Relaxed structures: R-3m PtCoO2(0001) on P-3m1 Ge2Sb2Te5(0001)

7 cells of PtCoO2(0001) on 3 of Ge2Sb2Te5(0001), with [5-4-10] along [1-100]; the film is strained by −1.3% and −1.3% in the plane and +0.7% along its normal. The learned potential PET-MAD placed the film on the substrate, for up to three pairs of terminations. DFT then relaxed up to 6 Å on each side of the interface, with the rest of the substrate held and the rest of the film rigid, and the same atoms of each slab alone.

The interface (14 Co, 12 Ge, 28 O, 14 Pt, 12 Sb and 30 Te atoms), relaxed in r2SCAN+rVV10:
110
Lattice="0 7.3495 0 -6.3649 -3.6748 0 0 0 57.6" pbc="T T F"
Te -4.24 -2.448 6.886
Te -6.362 1.227 6.886
Te -2.118 1.227 6.886
Sb -6.359 -3.671 8.591
Sb -4.238 0.004 8.591
Sb -2.116 3.679 8.591
Te -6.363 -1.223 10.607
Te -2.12 -1.223 10.607
Te -4.241 2.452 10.607
Ge -4.243 -2.45 12.267
Ge -2.122 1.225 12.267
Ge 0 4.9 12.267
Te -4.243 0 13.986
Te 0 0 13.986
Te -2.122 3.675 13.986
Ge -2.122 -1.225 15.705
Ge -4.243 2.45 15.705
Ge 0 2.45 15.705
Te -4.243 -2.45 17.364
Te -2.122 1.225 17.364
Te 0 4.9 17.364
Sb -4.243 0 19.393
Sb 0 0 19.393
Sb -2.122 3.675 19.393
Te -2.122 -1.225 21.096
Te -4.243 2.45 21.096
Te 0 2.45 21.096
Te -4.243 -2.45 24.206
Te -2.122 1.225 24.206
Te 0 4.9 24.206
Sb -4.243 0 25.909
Sb 0 0 25.909
Sb -2.122 3.675 25.909
Te -2.122 -1.225 27.938
Te -4.243 2.45 27.938
Te 0 2.45 27.938
Ge -4.243 -2.45 29.597
Ge -2.122 1.225 29.597
Ge 0 4.9 29.597
Te -4.243 0 31.316
Te 0 0 31.316
Te -2.122 3.675 31.316
Ge -2.122 -1.225 33.035
Ge -4.243 2.45 33.035
Ge 0 2.45 33.035
Te -4.276 -2.447 34.701
Te -6.354 1.198 34.698
Te -2.103 1.251 34.699
Sb -4.275 -0.055 36.706
Sb -0.042 0.05 36.714
Sb -2.062 3.682 36.705
Te -4.247 2.45 38.276
Te -2.131 -1.227 38.659
Te -0.006 2.454 38.658
Pt -5.192 -2.258 40.747
Pt -6.065 0.316 40.749
Pt -1.494 1.945 40.746
Pt -3.301 -0.174 40.757
Pt -4.25 2.449 40.778
Pt -2.453 4.582 40.758
Pt -0.632 6.616 40.758
O -5.146 -2.286 42.888
O -3.355 -0.162 42.881
O -6.064 0.368 42.889
O -1.538 1.92 42.889
O -4.249 2.45 42.859
O -2.433 4.53 42.881
O -0.593 6.658 42.88
Co -2.127 -1.224 43.842
Co -4.858 -0.697 43.855
Co -0.305 0.877 43.855
Co -3.04 1.399 43.857
Co -5.763 1.93 43.856
Co -1.219 3.496 43.855
Co -3.943 4.022 43.856
O -3.639 -1.751 44.836
O -1.827 0.347 44.837
O -4.558 0.876 44.843
O -0.005 2.45 44.843
O -2.731 2.971 44.843
O -5.458 3.505 44.843
O -0.915 5.08 44.836
Pt -3.641 -1.748 46.847
Pt -1.822 0.352 46.847
Pt -4.55 0.877 46.847
Pt -0.004 2.452 46.847
Pt -2.731 2.977 46.847
Pt -5.459 3.502 46.847
Pt -0.913 5.077 46.847
O -3.637 -1.744 48.815
O -1.818 0.355 48.815
O -4.546 0.88 48.815
O 0 2.455 48.815
O -2.727 2.98 48.815
O -5.455 3.505 48.815
O -0.909 5.08 48.815
Co -5.153 -2.27 49.831
Co -3.335 -0.17 49.831
Co -6.062 0.355 49.831
Co -1.516 1.93 49.831
Co -4.244 2.455 49.831
Co -2.425 4.555 49.831
Co -0.607 6.655 49.831
O -2.122 -1.22 50.718
O -4.85 -0.695 50.718
O -0.303 0.88 50.718
O -3.031 1.405 50.718
O -5.759 1.93 50.718
O -1.213 3.505 50.718
O -3.94 4.03 50.718

The strained slab of R-3m PtCoO2(0001) alone (14 Co, 28 O and 14 Pt atoms), relaxed in r2SCAN+rVV10:
56
Lattice="0 7.3495 0 -6.3649 -3.6748 0 0 0 23.04" pbc="T T F"
Pt -5.165 -2.275 6.572
Pt -3.347 -0.175 6.572
Pt -6.074 0.35 6.572
Pt -1.528 1.925 6.572
Pt -4.256 2.45 6.572
Pt -2.437 4.549 6.572
Pt -0.619 6.649 6.572
O -5.161 -2.277 8.642
O -3.342 -0.177 8.642
O -6.07 0.348 8.642
O -1.524 1.923 8.642
O -4.252 2.447 8.642
O -2.433 4.547 8.642
O -0.614 6.647 8.642
Co -2.13 -1.227 9.62
Co -4.858 -0.703 9.62
Co -0.311 0.872 9.62
Co -3.039 1.397 9.62
Co -5.767 1.922 9.62
Co -1.221 3.497 9.62
Co -3.948 4.022 9.62
O -3.645 -1.753 10.61
O -1.827 0.347 10.61
O -4.554 0.872 10.61
O -0.008 2.447 10.61
O -2.736 2.972 10.61
O -5.464 3.497 10.61
O -0.917 5.072 10.61
Pt -3.644 -1.752 12.617
Pt -1.825 0.348 12.617
Pt -4.553 0.873 12.617
Pt -0.007 2.448 12.617
Pt -2.735 2.973 12.617
Pt -5.462 3.498 12.617
Pt -0.916 5.073 12.617
O -3.64 -1.748 14.585
O -1.821 0.352 14.585
O -4.549 0.877 14.585
O -0.003 2.452 14.585
O -2.731 2.977 14.585
O -5.458 3.502 14.585
O -0.912 5.077 14.585
Co -5.156 -2.273 15.601
Co -3.338 -0.173 15.601
Co -6.066 0.352 15.601
Co -1.519 1.926 15.601
Co -4.247 2.451 15.601
Co -2.428 4.551 15.601
Co -0.61 6.651 15.601
O -2.125 -1.223 16.488
O -4.853 -0.698 16.488
O -0.306 0.877 16.488
O -3.034 1.402 16.488
O -5.762 1.927 16.488
O -1.216 3.502 16.488
O -3.944 4.026 16.488
